Relaxed point defects in O3La3Se2Cu (P4/nmm)

Each is one defect in a periodic cell, named by the atoms that it adds and removes. Nearby atoms may have rearranged, and its site needn't be the most stable one. Unless it was free, the lattice is the bulk crystal's, which may come from another functional.

La in place of one O atom (Cu10La31O29Se20, charge +1, atomic moments summing to 1.3 μB), relaxed in r2SCAN:
90
Lattice="8.072 -4.036 0 4.036 8.072 0 0 0 21.6213" pbc="T T T"
O 1.607 3.115 0.031
O 5.554 -0.889 0.148
O 7.564 1.118 0.137
O 9.613 3.101 0.09
O 5.603 3.143 0.165
O 7.65 5.057 0.196
O 3.609 5.259 0.188
La 9.714 5.114 1.349
La 5.583 1.138 1.415
La 9.641 1.066 1.357
La 5.645 5.251 1.388
La 1.481 1.122 1.561
Se 3.386 -0.91 3.188
Se 7.406 -0.937 3.174
Se 3.356 3.087 3.195
Se 7.359 3.098 3.242
Se 11.43 3.097 3.201
La 0.909 1.021 5.222
La 4.933 1.024 5.24
La 8.968 1.018 5.229
La 4.94 5.048 5.228
La 8.969 5.057 5.226
O 6.966 -3.018 6.422
O 4.948 -0.999 6.438
O 8.982 -0.996 6.44
O 2.936 1.021 6.438
O 6.97 1.016 6.433
O 4.949 3.04 6.447
O 8.986 3.036 6.435
O 2.934 5.053 6.42
O 6.971 5.055 6.432
O 4.953 7.069 6.435
La 2.92 -1 7.689
La 6.956 -1.007 7.687
La 2.917 3.038 7.689
La 6.96 3.035 7.689
La 10.996 3.033 7.675
Se 0.849 1.005 9.349
Se 4.896 0.999 9.338
Se 8.932 1.004 9.323
Se 4.894 5.036 9.338
Se 8.932 5.03 9.333
Cu 6.888 -3.152 10.807
Cu 4.772 -1.019 10.801
Cu 8.814 -0.989 10.804
Cu 2.856 0.942 10.803
Cu 6.918 0.912 10.8
Cu 4.763 3.024 10.793
Cu 8.81 3.008 10.8
Cu 2.852 4.946 10.801
Cu 6.919 4.95 10.796
Cu 4.741 7.044 10.802
Se 2.758 -1.088 12.243
Se 6.8 -1.089 12.25
Se 2.767 2.949 12.265
Se 6.794 2.942 12.252
Se 10.819 2.927 12.265
La 0.712 0.921 13.898
La 4.781 0.94 13.918
La 8.772 0.925 13.917
La 4.766 4.943 13.9
La 8.766 4.953 13.885
O 6.728 -3.109 15.065
O 4.754 -1.091 15.143
O 8.778 -1.076 15.126
O 2.762 0.938 15.101
O 4.766 6.944 15.092
O 6.775 0.938 15.222
O 8.764 2.937 15.179
O 4.78 2.955 15.208
O 2.742 4.938 15.155
O 6.78 4.948 15.187
La 2.722 -1.08 16.347
La 2.71 2.922 16.348
La 10.786 2.94 16.331
La 6.74 -1.132 16.353
La 6.763 2.964 16.424
Se 0.568 0.86 17.689
Se 4.775 1.044 18.42
Se 9.192 4.934 18.449
Se 9.328 0.933 18.536
Se 5.416 5.16 18.575
La 1.834 1.192 20.128
La 3.719 -1.225 20.397
La 11.528 3.076 20.374
La 7.486 -0.766 20.472
La 7.626 3.111 20.514
La 3.793 3.438 20.457
O 7.65 -2.903 21.524
O 1.641 -0.817 21.595

La in place of one O atom (Cu10La31O29Se20, charge +3), loosely relaxed in r2SCAN:
90
Lattice="8.072 -4.036 0 4.036 8.072 0 0 0 21.6213" pbc="T T T"
O 5.102 -1.009 0.11
O 7.121 0.999 0.112
O 9.177 3.007 0.089
O 5.135 3.064 0.118
O 7.208 4.971 0.105
O 3.186 5.164 0.088
La 9.197 0.983 1.33
La 5.114 1.045 1.38
La 9.229 5.025 1.367
La 5.205 5.115 1.361
La 0.976 1.024 1.734
Se 3.076 -0.965 3.151
Se 7.12 -1.02 3.154
Se 3.051 3.031 3.158
Se 7.122 3.028 3.168
Se 11.193 3.044 3.162
La 9.071 1.006 5.242
La 5.043 5.045 5.248
La 9.07 5.043 5.246
La 1.015 1.008 5.311
La 5.032 1.016 5.25
O 7.052 -3.029 6.442
O 5.039 -1.009 6.419
O 9.077 -1 6.446
O 7.055 1.007 6.424
O 5.041 3.032 6.426
O 9.078 3.023 6.418
O 3.024 5.046 6.424
O 7.062 5.044 6.431
O 5.046 7.054 6.446
O 3.033 1.013 6.46
La 3.031 -1.017 7.719
La 7.05 -1.005 7.709
La 3.03 3.039 7.717
La 7.06 3.026 7.7
La 11.089 3.02 7.709
Se 0.996 1.007 9.331
Se 5.04 1.01 9.331
Se 9.071 1.004 9.328
Se 5.038 5.041 9.348
Se 9.071 5.04 9.335
Cu 7.044 -3.045 10.802
Cu 5.021 -0.993 10.802
Cu 9.084 -1.024 10.797
Cu 3.02 1.007 10.799
Cu 7.074 1.021 10.801
Cu 5.018 3.01 10.802
Cu 9.028 3.012 10.797
Cu 7.076 5.028 10.803
Cu 3.008 5.056 10.802
Cu 5.042 7.076 10.797
Se 7.037 -1.008 12.25
Se 2.998 -1.018 12.26
Se 3 3.022 12.266
Se 7.019 3.02 12.274
Se 11.056 3.016 12.256
La 0.949 0.997 13.867
La 5.001 1.007 13.894
La 9.016 1.004 13.878
La 4.992 5.017 13.885
La 9.011 5.037 13.871
O 6.977 -3.04 15.105
O 9.013 -1.008 15.126
O 2.979 1.007 15.138
O 4.986 7.03 15.114
O 4.98 -1.013 15.173
O 7.003 1.01 15.207
O 4.993 3.013 15.209
O 9.005 3.017 15.168
O 2.965 5.018 15.164
O 7.006 5.026 15.192
La 2.943 -1.004 16.326
La 7.001 -1.038 16.325
La 2.941 3.004 16.336
La 11.027 3.009 16.313
La 7.011 3.027 16.38
Se 0.793 0.958 17.842
Se 9.055 0.988 18.534
Se 9.132 4.963 18.525
Se 5.152 5.088 18.482
Se 4.775 0.997 18.681
La 3.333 -1.399 20.291
La 3.42 3.428 20.306
La 6.996 -0.859 20.412
La 11.012 3.016 20.355
La 1.492 1.077 20.511
La 7.166 2.961 20.465
O 9.252 -0.993 21.527
O 5.25 7.15 21.508
O 7.269 -2.997 21.586

La in place of one O atom (Cu10La31O29Se20, charge +5), loosely relaxed in r2SCAN:
90
Lattice="8.072 -4.036 0 4.036 8.072 0 0 0 21.6213" pbc="T T T"
O 4.935 -1.127 -0.001
O 9.255 2.774 -0.002
O 7.313 0.623 0.126
O 7.174 -3.151 0.222
La 9.422 0.728 1.202
La 5.172 4.52 1.306
La 9.042 4.744 1.285
La 5.512 0.559 1.627
La 0.74 0.498 1.888
Se 3.095 2.45 2.809
Se 3.058 -1.329 3.05
Se 11.09 2.61 3.125
Se 7.147 2.772 3.06
Se 7.165 -1.291 3.215
La 4.957 1.126 5.335
La 8.981 1.133 5.309
La 5.002 5.183 5.319
La 8.999 5.172 5.319
La 0.949 1.146 5.418
O 4.974 3.14 6.438
O 9.002 3.129 6.448
O 2.958 5.151 6.44
O 6.986 -2.925 6.498
O 4.968 -0.9 6.472
O 9.014 -0.89 6.489
O 2.973 1.13 6.509
O 6.978 1.115 6.475
O 7 5.155 6.49
O 4.984 7.163 6.486
La 2.965 -0.905 7.796
La 6.974 -0.891 7.783
La 6.988 3.14 7.764
La 11.015 3.12 7.767
La 2.969 3.17 7.779
Se 0.927 1.136 9.337
Se 8.995 1.128 9.349
Se 4.964 1.134 9.36
Se 4.958 5.171 9.364
Se 9.004 5.157 9.361
Cu 7 -2.929 10.807
Cu 4.954 -0.887 10.811
Cu 8.985 -0.876 10.805
Cu 2.931 1.108 10.804
Cu 6.971 1.121 10.813
Cu 8.979 3.135 10.81
Cu 4.913 3.163 10.812
Cu 2.932 5.116 10.814
Cu 6.974 5.177 10.812
Cu 4.944 7.228 10.809
Se 2.937 -0.899 12.267
Se 6.973 -0.908 12.258
Se 2.926 3.119 12.276
Se 6.965 3.139 12.258
Se 11.003 3.122 12.259
La 0.885 1.105 13.825
La 4.985 1.104 13.835
La 8.974 1.119 13.845
La 4.974 5.153 13.847
La 8.997 5.146 13.871
O 8.969 -0.917 15.129
O 2.936 1.113 15.087
O 4.974 3.12 15.132
O 2.937 5.138 15.117
O 4.963 7.174 15.135
O 6.974 -2.925 15.188
O 4.976 -0.899 15.165
O 6.977 1.106 15.182
O 8.995 3.123 15.155
O 6.992 5.151 15.173
La 2.916 3.106 16.197
La 2.936 -0.859 16.272
La 6.971 -0.902 16.335
La 6.984 3.131 16.307
La 11.013 3.109 16.296
Se 5.155 5.195 18.23
Se 9.057 0.976 18.421
Se 9.366 4.846 18.546
Se 4.952 0.919 18.646
Se 1.242 1.022 18.587
La 3.257 3.652 19.676
La 7.33 6.296 20.043
La 7.258 -1.267 20.412
La 7.175 2.525 20.419
La 11.342 3.116 20.412
La 2.919 1.105 21.185
O 1.492 2.806 21.399
O 3.402 5.016 21.445
O 7.046 4.618 21.526
O 1.508 -0.721 21.606
O 4.956 2.484 21.617

La in place of one O atom (Cu10La31O29Se20, charge -1, atomic moments summing to 1 μB), loosely relaxed in r2SCAN:
90
Lattice="8.072 -4.036 0 4.036 8.072 0 0 0 21.6213" pbc="T T T"
O 9.603 3.002 0.029
O 5.608 -1.062 0.063
O 7.543 1.007 0.064
O 5.573 3.063 0.125
O 7.647 4.91 0.228
O 3.579 5.179 0.225
La 5.511 0.997 1.257
La 9.578 0.983 1.308
La 9.736 5.012 1.296
La 5.628 5.106 1.366
La 1.456 1.033 1.515
Se 3.304 -0.991 3.226
Se 7.32 -0.995 3.2
Se 11.333 3.025 3.24
Se 3.263 3.052 3.248
Se 7.269 3.007 3.271
La 0.963 1.022 5.146
La 4.987 1.024 5.171
La 9.017 1.009 5.182
La 4.982 5.047 5.19
La 9.016 5.048 5.171
O 6.998 -3.021 6.397
O 4.991 -1.003 6.399
O 9.024 -0.994 6.414
O 2.986 1.019 6.41
O 7.008 1.014 6.41
O 4.993 3.035 6.42
O 9.026 3.03 6.412
O 7.014 5.05 6.415
O 2.975 5.054 6.412
O 4.994 7.064 6.409
La 2.966 -0.997 7.644
La 6.996 -1.01 7.639
La 2.961 3.033 7.65
La 11.04 3.043 7.643
La 7.003 3.034 7.654
Se 0.893 1.031 9.316
Se 4.926 1.027 9.326
Se 8.961 1.014 9.314
Se 4.921 5.065 9.332
Se 8.962 5.059 9.351
Cu 6.965 -3.012 10.812
Cu 4.739 -0.955 10.812
Cu 8.807 -0.986 10.812
Cu 2.89 1.027 10.807
Cu 6.958 0.99 10.808
Cu 8.807 3.012 10.809
Cu 4.74 3.05 10.806
Cu 2.89 5.029 10.808
Cu 6.924 5.041 10.811
Cu 4.77 7.106 10.81
Se 2.751 -1.002 12.273
Se 6.789 -1.003 12.268
Se 2.757 3.02 12.284
Se 6.782 3.014 12.26
Se 10.833 3.017 12.26
La 8.744 5.036 13.948
La 0.719 1.004 14.001
La 4.726 1.023 14.013
La 8.778 0.985 13.971
La 4.745 5.019 14.003
O 6.725 -3.031 15.096
O 4.713 -1.011 15.185
O 8.772 -1 15.207
O 6.761 1.009 15.21
O 8.762 3.003 15.168
O 2.726 5.013 15.209
O 6.762 5.022 15.219
O 4.749 7.038 15.177
O 2.731 1.017 15.262
O 4.748 3.02 15.272
La 6.706 -1.035 16.402
La 10.767 3.019 16.402
La 2.702 -1.018 16.5
La 2.691 3.027 16.524
La 6.773 3.023 16.47
Se 8.466 -3.02 17.945
Se 8.93 4.908 18.221
Se 5.123 5.09 18.382
Se 5.101 0.965 18.519
Se 9.214 1.072 18.497
La 2.292 1.001 20.104
La 3.694 -1.448 20.35
La 7.588 -0.931 20.371
La 11.574 2.99 20.369
La 3.682 3.422 20.4
La 7.574 2.98 20.464
O 7.652 -3.036 21.503
O 5.643 7.095 21.548
O 1.561 3.026 21.616

La in place of one O atom (Cu10La31O29Se20, charge -3), relaxed in r2SCAN:
90
Lattice="8.072 -4.036 0 4.036 8.072 0 0 0 21.6213" pbc="T T T"
O 9.567 2.973 0.025
O 5.579 -1.057 0.101
O 7.498 1.01 0.056
O 5.555 3.084 0.148
O 7.634 4.921 0.229
O 3.541 5.158 0.244
La 9.534 0.949 1.291
La 5.439 1.009 1.263
La 9.725 4.995 1.303
La 5.591 5.129 1.361
La 1.381 1.012 1.513
Se 3.235 -0.973 3.295
Se 7.272 -0.999 3.26
Se 3.207 3.025 3.291
Se 7.225 3.009 3.318
Se 11.29 3.005 3.291
La 1.013 1.015 5.099
La 5.031 1.023 5.137
La 9.071 1.001 5.144
La 5.03 5.049 5.147
La 9.065 5.05 5.128
O 7.039 -3.024 6.402
O 5.034 -1.004 6.394
O 9.066 -0.993 6.41
O 3.025 1.018 6.42
O 7.051 1.013 6.409
O 5.035 3.038 6.411
O 9.069 3.025 6.396
O 3.017 5.05 6.416
O 7.054 5.048 6.414
O 5.035 7.056 6.407
La 3.009 -0.999 7.612
La 7.042 -1.013 7.609
La 3.003 3.03 7.621
La 7.049 3.032 7.616
La 11.085 3.041 7.609
Se 0.928 1.026 9.331
Se 4.966 1.022 9.32
Se 8.999 1.013 9.323
Se 9.001 5.049 9.329
Se 4.966 5.063 9.336
Cu 6.971 -3.008 10.81
Cu 4.787 -0.991 10.805
Cu 8.807 -0.989 10.807
Cu 2.967 0.992 10.802
Cu 6.968 0.99 10.806
Cu 4.742 3.048 10.801
Cu 8.809 3.01 10.809
Cu 2.94 5.059 10.806
Cu 7.002 5.063 10.804
Cu 4.773 7.106 10.812
Se 2.769 -1.002 12.271
Se 6.805 -1.004 12.275
Se 2.764 3.018 12.271
Se 6.788 3.026 12.252
Se 10.84 3.024 12.266
La 0.719 1.009 14.033
La 4.72 1.025 14.035
La 8.783 0.993 13.986
La 4.74 5.026 14.029
La 8.74 5.043 13.973
O 6.722 -3.026 15.103
O 4.713 -1.007 15.186
O 8.772 -0.992 15.2
O 6.765 1.016 15.191
O 8.761 3.009 15.169
O 2.722 5.023 15.211
O 6.758 5.027 15.216
O 4.744 7.047 15.175
O 2.728 1.019 15.281
O 4.743 3.02 15.259
La 6.71 -1.019 16.429
La 10.769 3.023 16.435
La 2.696 -1.009 16.544
La 6.765 3.022 16.492
La 2.689 3.024 16.568
Se 8.427 -3.011 17.965
Se 8.829 4.94 18.195
Se 4.993 5.089 18.282
Se 5.153 0.956 18.461
Se 9.182 1.084 18.454
La 2.275 1.018 20.157
La 3.653 -1.388 20.386
La 7.528 -0.936 20.362
La 11.561 2.97 20.358
La 3.65 3.394 20.394
La 7.544 2.987 20.479
O 7.553 -3.05 21.474
O 9.553 -1.015 21.59
O 5.571 7.074 21.552

La in place of one O atom (Cu10La31O29Se20, charge +2, atomic moments summing to 1.7 μB), loosely relaxed in r2SCAN:
90
Lattice="8.072 -4.036 0 4.036 8.072 0 0 0 21.6213" pbc="T T T"
O 5.601 -1.003 0.111
O 7.624 0.981 0.142
O 5.614 3.016 0.122
O 9.648 2.997 0.111
O 7.687 4.922 0.189
O 3.659 5.187 0.182
La 9.699 0.947 1.357
La 5.664 1.032 1.413
La 9.736 5 1.373
La 5.696 5.155 1.389
La 1.5 1.018 1.599
Se 3.472 -0.968 3.102
Se 7.473 -1.017 3.128
Se 3.412 3 3.131
Se 7.413 3.024 3.197
Se 11.505 3.044 3.156
La 0.853 1.018 5.272
La 4.898 1.021 5.257
La 8.92 1.02 5.251
La 4.898 5.041 5.251
La 8.928 5.05 5.254
O 6.925 -3.021 6.443
O 4.917 -1.003 6.448
O 2.899 1.018 6.436
O 6.932 1.012 6.444
O 2.895 5.049 6.424
O 6.934 5.054 6.436
O 8.946 -0.996 6.453
O 4.915 3.036 6.455
O 8.955 3.032 6.451
O 4.918 7.062 6.451
La 2.891 -0.998 7.713
La 6.923 -1.002 7.718
La 2.884 3.035 7.711
La 6.927 3.033 7.709
La 10.96 3.027 7.707
Se 0.825 1.003 9.341
Se 4.858 1.021 9.337
Se 8.911 1.02 9.345
Se 4.872 5.049 9.332
Se 8.91 5.047 9.329
Cu 6.868 -3.049 10.805
Cu 4.778 -1.017 10.797
Cu 8.779 -1.008 10.791
Cu 2.813 0.996 10.812
Cu 6.848 1 10.794
Cu 4.754 3.047 10.798
Cu 8.757 3.04 10.798
Cu 2.848 5.049 10.807
Cu 6.892 5.028 10.797
Cu 4.748 7.048 10.804
Se 2.758 -1.028 12.249
Se 6.788 -1 12.256
Se 2.753 3.02 12.257
Se 6.771 3.015 12.268
Se 10.81 3.017 12.259
La 0.7 1.002 13.87
La 4.757 1.012 13.907
La 8.768 1.015 13.901
La 4.738 5.028 13.888
La 8.76 5.039 13.868
O 6.724 -3.033 15.067
O 8.763 -0.995 15.12
O 2.734 1.022 15.114
O 4.745 7.039 15.107
O 4.726 -1.015 15.151
O 6.761 1.021 15.217
O 4.759 3.032 15.204
O 8.758 3.023 15.174
O 2.726 5.026 15.158
O 6.764 5.036 15.176
La 2.694 -0.988 16.323
La 6.718 -1.05 16.322
La 2.685 3.016 16.33
La 10.775 3.026 16.333
La 6.757 3.057 16.392
Se 8.583 -3.009 17.779
Se 9.189 4.815 18.431
Se 4.766 1.006 18.469
Se 9.396 0.919 18.593
Se 5.423 5.237 18.573
La 1.968 1.03 20.141
La 3.805 -1.433 20.364
La 11.543 3.018 20.392
La 3.848 3.436 20.396
La 7.582 -0.912 20.454
La 7.672 2.958 20.52
O 7.719 -3.009 21.56
O 1.706 2.981 21.6
O 5.779 7.172 21.602

La in place of one O atom (Cu10La31O29Se20, charge +4, atomic moments summing to 0.5 μB), relaxed in r2SCAN:
90
Lattice="8.072 -4.036 0 4.036 8.072 0 0 0 21.6213" pbc="T T T"
O 5.86 -0.934 0.115
O 7.986 0.957 0.116
O 9.974 3.01 0.106
O 6.015 3.012 0.199
O 7.936 4.991 0.178
O 4.132 5.275 0.188
La 10.04 1.015 1.349
La 10.009 5.044 1.406
La 6.029 1.011 1.473
La 1.791 1.071 1.51
La 6.041 4.99 1.589
Se 3.825 -0.94 2.938
Se 3.855 3.005 2.947
Se 7.912 -1.009 2.994
Se 7.936 2.998 3.046
Se 3.908 7.094 2.981
La 0.587 1.003 5.368
La 4.619 1.011 5.351
La 8.659 1.005 5.365
La 4.61 5.044 5.352
La 8.66 5.042 5.352
O 6.658 -3.031 6.473
O 4.64 -1.011 6.516
O 8.675 -1.014 6.535
O 2.627 1.003 6.472
O 6.656 1.008 6.474
O 4.636 3.027 6.523
O 8.677 3.03 6.537
O 2.626 5.042 6.479
O 6.656 5.042 6.457
O 4.638 7.053 6.532
La 2.617 -1.017 7.788
La 6.649 -1.009 7.793
La 2.616 3.022 7.795
La 6.648 3.026 7.789
La 10.685 3.023 7.801
Se 0.584 1.009 9.355
Se 4.614 1 9.362
Se 8.65 0.998 9.357
Se 4.627 5.043 9.378
Se 8.665 5.043 9.358
Cu 6.632 -3.048 10.817
Cu 4.618 -0.997 10.816
Cu 8.683 -1.023 10.816
Cu 2.566 0.987 10.823
Cu 6.625 0.953 10.815
Cu 4.616 3.012 10.806
Cu 8.639 3.013 10.802
Cu 2.565 4.984 10.816
Cu 6.663 5.028 10.813
Cu 4.647 7.082 10.81
Se 10.682 2.989 12.236
Se 2.626 -1.037 12.265
Se 6.657 -1.037 12.261
Se 2.627 2.996 12.271
Se 6.651 2.993 12.252
La 0.6 0.972 13.828
La 4.66 5.006 13.814
La 8.695 4.995 13.844
La 4.692 0.981 13.861
La 8.66 0.994 13.855
O 6.659 -3.071 15.093
O 4.68 -1.051 15.141
O 8.676 -1.027 15.101
O 2.66 0.983 15.055
O 2.637 5.008 15.09
O 6.681 5.003 15.114
O 4.66 7.001 15.08
O 6.683 0.984 15.192
O 4.688 3.012 15.163
O 8.686 2.991 15.184
La 2.627 -1.039 16.223
La 2.615 3.008 16.212
La 6.667 -1.082 16.306
La 6.669 3.026 16.333
La 10.716 2.979 16.296
Se 0.632 0.913 17.812
Se 5.238 1.021 18.538
Se 9.538 4.841 18.602
Se 5.838 5.244 18.647
Se 9.861 0.78 18.71
La 2.474 1.373 19.765
La 4.05 -1.378 20.392
La 3.792 7.166 20.377
La 7.767 -0.911 20.464
La 8.019 2.964 20.51
La 4.326 3.54 20.466
O 2.052 -0.364 21.191
O 2.07 2.867 21.482
O 7.906 -2.925 21.601

La in place of one O atom (Cu10La31O29Se20, charge -2, atomic moments summing to 0.3 μB), loosely relaxed in r2SCAN:
90
Lattice="8.072 -4.036 0 4.036 8.072 0 0 0 21.6213" pbc="T T T"
O 1.595 3.033 0.006
O 9.645 2.994 0.02
O 5.643 -1.051 0.077
O 7.58 1.011 0.086
O 5.616 3.051 0.136
O 7.684 4.918 0.22
O 3.61 5.157 0.242
La 5.558 0.995 1.276
La 9.629 0.966 1.309
La 9.786 5.001 1.264
La 5.662 5.107 1.367
La 1.49 1.016 1.528
Se 7.293 -0.987 3.23
Se 3.292 -1.001 3.265
Se 3.247 3.042 3.289
Se 7.247 3.004 3.304
Se 11.31 3.019 3.271
La 0.978 1.019 5.117
La 4.995 1.022 5.164
La 9.03 1.007 5.169
La 4.992 5.047 5.178
La 9.029 5.048 5.154
O 6.998 -3.022 6.397
O 4.999 -1.005 6.398
O 9.03 -0.989 6.412
O 2.998 1.018 6.413
O 7.016 1.014 6.408
O 5 3.036 6.422
O 9.033 3.028 6.406
O 7.023 5.048 6.414
O 2.982 5.053 6.412
O 5.002 7.056 6.41
La 2.973 -0.997 7.63
La 7.004 -1.013 7.625
La 2.964 3.031 7.639
La 7.012 3.033 7.642
La 11.049 3.044 7.626
Se 0.893 1.031 9.311
Se 4.927 1.028 9.323
Se 8.963 1.014 9.31
Se 4.925 5.065 9.331
Se 8.968 5.059 9.344
Cu 6.967 -3.011 10.811
Cu 4.737 -0.955 10.811
Cu 8.805 -0.988 10.809
Cu 2.891 1.027 10.806
Cu 6.96 0.989 10.804
Cu 4.736 3.049 10.805
Cu 8.807 3.011 10.806
Cu 2.891 5.03 10.806
Cu 6.938 5.045 10.807
Cu 4.766 7.107 10.807
Se 2.745 -1 12.269
Se 6.783 -1.003 12.264
Se 2.747 3.022 12.281
Se 6.774 3.015 12.251
Se 10.826 3.019 12.255
La 0.698 1.009 14.023
La 4.702 1.023 14.021
La 8.757 0.988 13.98
La 4.725 5.021 14.016
La 8.724 5.04 13.958
O 6.699 -3.028 15.092
O 4.692 -1.005 15.185
O 8.748 -0.991 15.204
O 6.738 1.014 15.206
O 8.74 3.005 15.163
O 2.703 5.017 15.202
O 6.741 5.023 15.208
O 4.726 7.041 15.169
O 2.712 1.019 15.269
O 4.728 3.015 15.262
La 6.681 -1.027 16.416
La 10.746 3.018 16.414
La 2.675 -1.017 16.52
La 2.674 3.028 16.546
La 6.751 3.027 16.484
Se 8.402 -3.012 17.921
Se 8.832 4.928 18.192
Se 5.012 5.078 18.28
Se 5.152 0.965 18.549
Se 9.18 1.087 18.464
La 2.186 1.022 20.103
La 3.714 -1.38 20.374
La 7.615 -0.916 20.363
La 3.725 3.382 20.401
La 3.572 6.994 20.356
La 7.617 2.978 20.473
O 7.695 -3.041 21.484
O 5.676 7.068 21.603

La in place of one Se atom (Cu10La31O30Se19, charge +1, atomic moments summing to 1.3 μB), relaxed in r2SCAN:
90
Lattice="8.072 -4.036 0 4.036 8.072 0 0 0 21.6213" pbc="T T T"
O 5.044 -1.006 -0.001
La 1.009 1.012 1.222
La 5.046 1.017 1.206
La 9.078 1.011 1.208
La 5.045 5.042 1.202
La 9.079 5.043 1.203
Se 3.026 -0.977 3.235
Se 7.079 -1.023 3.237
Se 3.017 3.033 3.238
Se 7.083 3.041 3.178
Se 11.135 3.055 3.234
La 9.056 0.941 5.088
La 1.028 1.026 5.081
La 4.979 1.06 5.073
La 9.19 5.003 5.082
La 5.108 5.154 5.074
O 5.064 -1.009 6.24
O 3.052 5.075 6.247
O 7.023 1.054 6.301
O 9.062 2.983 6.306
O 5.109 3.103 6.28
O 7.135 5.014 6.285
O 9.089 -1.028 6.541
O 3.021 1.046 6.511
O 7.124 -3.031 6.57
O 5.088 7.122 6.562
La 3.213 -1.193 7.614
La 6.907 -0.829 7.629
La 10.941 2.89 7.648
La 7.083 3.032 7.568
La 3.249 3.228 7.596
La 1.102 1.058 8.27
Se 9.042 0.831 9.375
Se 4.898 1.057 9.368
Se 9.171 4.979 9.374
Se 5.089 5.18 9.38
Cu 7.265 -3.038 10.769
Cu 5.031 -0.991 10.829
Cu 6.978 1.043 10.812
Cu 9.056 2.881 10.818
Cu 5.069 3.11 10.814
Cu 7.166 4.983 10.818
Cu 3.017 5.052 10.814
Cu 9.059 -1.373 10.921
Cu 2.779 0.985 10.863
Cu 5.008 7.398 10.858
Se 3.03 -1.056 12.288
Se 7.014 -0.992 12.292
Se 3.05 3.043 12.288
Se 7.054 3.011 12.301
Se 11.052 2.996 12.295
La 0.994 0.998 14.005
La 5.025 1 14.024
La 9.066 0.996 14.021
La 5.03 5.04 14.02
La 9.07 5.036 14.024
O 7.052 -3.036 15.246
O 9.065 -1.021 15.24
O 3.008 0.999 15.249
O 5.03 7.056 15.242
O 5.029 -1.017 15.255
O 7.047 1.002 15.257
O 5.031 3.02 15.253
O 9.066 3.016 15.254
O 3.013 5.037 15.258
O 7.048 5.037 15.254
La 3.011 -1.018 16.49
La 7.048 -1.019 16.486
La 3.011 3.017 16.485
La 7.049 3.021 16.491
La 11.083 3.02 16.488
Se 1.005 1.011 18.446
Se 5.036 1.006 18.445
Se 9.073 0.999 18.445
Se 5.036 5.041 18.449
Se 9.083 5.04 18.439
La 3.028 -1.007 20.362
La 7.06 -1.014 20.365
La 3.021 3.03 20.366
La 7.065 3.031 20.361
La 11.101 3.03 20.362
O 7.063 -3.028 21.617
O 9.077 -1.006 21.618
O 3.028 1.012 21.615
O 7.063 1.009 21.61
O 5.044 3.029 21.61
O 9.083 3.027 21.615
O 3.026 5.048 21.617
O 7.063 5.048 21.614
O 5.046 7.064 21.618

La in place of one Se atom (Cu10La31O30Se19, charge +3), relaxed in r2SCAN:
90
Lattice="8.072 -4.036 0 4.036 8.072 0 0 0 21.6213" pbc="T T T"
O 5.044 -1.009 0.018
O 7.06 1.008 0.004
O 5.044 3.031 0.003
O 9.083 3.023 0.005
O 3.027 5.045 0.013
O 7.067 5.047 0.002
La 1.01 1.009 1.13
La 5.045 1.018 1.188
La 9.075 1.01 1.188
La 5.053 5.044 1.186
La 9.08 5.036 1.188
Se 7.091 -1.072 3.344
Se 3.002 -0.95 3.344
Se 2.964 2.993 3.336
Se 7.065 3.028 3.27
Se 11.165 3.06 3.337
La 1.011 1.01 4.855
La 9.036 0.933 5.115
La 4.975 1.056 5.113
La 9.153 4.997 5.115
La 5.092 5.12 5.118
O 5.045 -1.009 6.32
O 3.028 5.044 6.328
O 7.006 1.035 6.359
O 9.054 2.965 6.354
O 5.075 3.088 6.354
O 7.121 5.018 6.36
O 7.133 -3.046 6.635
O 9.066 -1.089 6.623
O 2.959 1.026 6.633
O 5.063 7.142 6.624
La 7.064 3.026 7.639
La 3.228 -1.236 7.697
La 6.863 -0.784 7.694
La 10.866 2.827 7.699
La 3.265 3.223 7.7
La 1.01 1.009 7.997
Se 9.039 0.867 9.357
Se 4.956 1.07 9.354
Se 9.176 4.982 9.354
Se 5.089 5.18 9.369
Cu 7.279 -3.027 10.676
Cu 9.081 -1.358 10.726
Cu 2.788 1.001 10.663
Cu 5.031 7.416 10.721
Cu 5.028 -0.993 10.84
Cu 6.987 1.062 10.831
Cu 9.054 2.891 10.834
Cu 5.077 3.136 10.837
Cu 7.168 4.989 10.826
Cu 3.014 5.056 10.832
Se 3.004 -0.999 12.197
Se 7.068 -1.018 12.197
Se 3.02 3.008 12.201
Se 11.105 3.045 12.211
Se 7.069 3.027 12.288
La 1.01 1.009 14.02
La 5.038 1.009 14.026
La 9.084 1.003 14.026
La 9.087 5.047 14.026
La 5.043 5.05 14.024
O 7.066 -3.026 15.238
O 5.045 -1.008 15.235
O 9.082 -1.011 15.233
O 3.026 1.008 15.24
O 7.064 1.007 15.237
O 5.043 3.028 15.237
O 9.085 3.027 15.237
O 3.028 5.045 15.24
O 7.063 5.048 15.238
O 5.045 7.064 15.233
La 3.027 -1.009 16.489
La 7.064 -1.008 16.488
La 3.027 3.026 16.489
La 7.065 3.027 16.486
La 11.099 3.029 16.488
Se 1.011 1.013 18.449
Se 5.048 1.007 18.449
Se 9.081 1.013 18.449
Se 9.083 5.047 18.448
Se 5.043 5.045 18.451
La 3.038 -1.013 20.339
La 7.052 -1.005 20.341
La 3.031 3.037 20.341
La 7.064 3.026 20.349
La 11.095 3.018 20.341
O 7.055 -3.031 21.605
O 9.076 -0.999 21.606
O 3.037 1.013 21.604
O 5.05 7.055 21.605
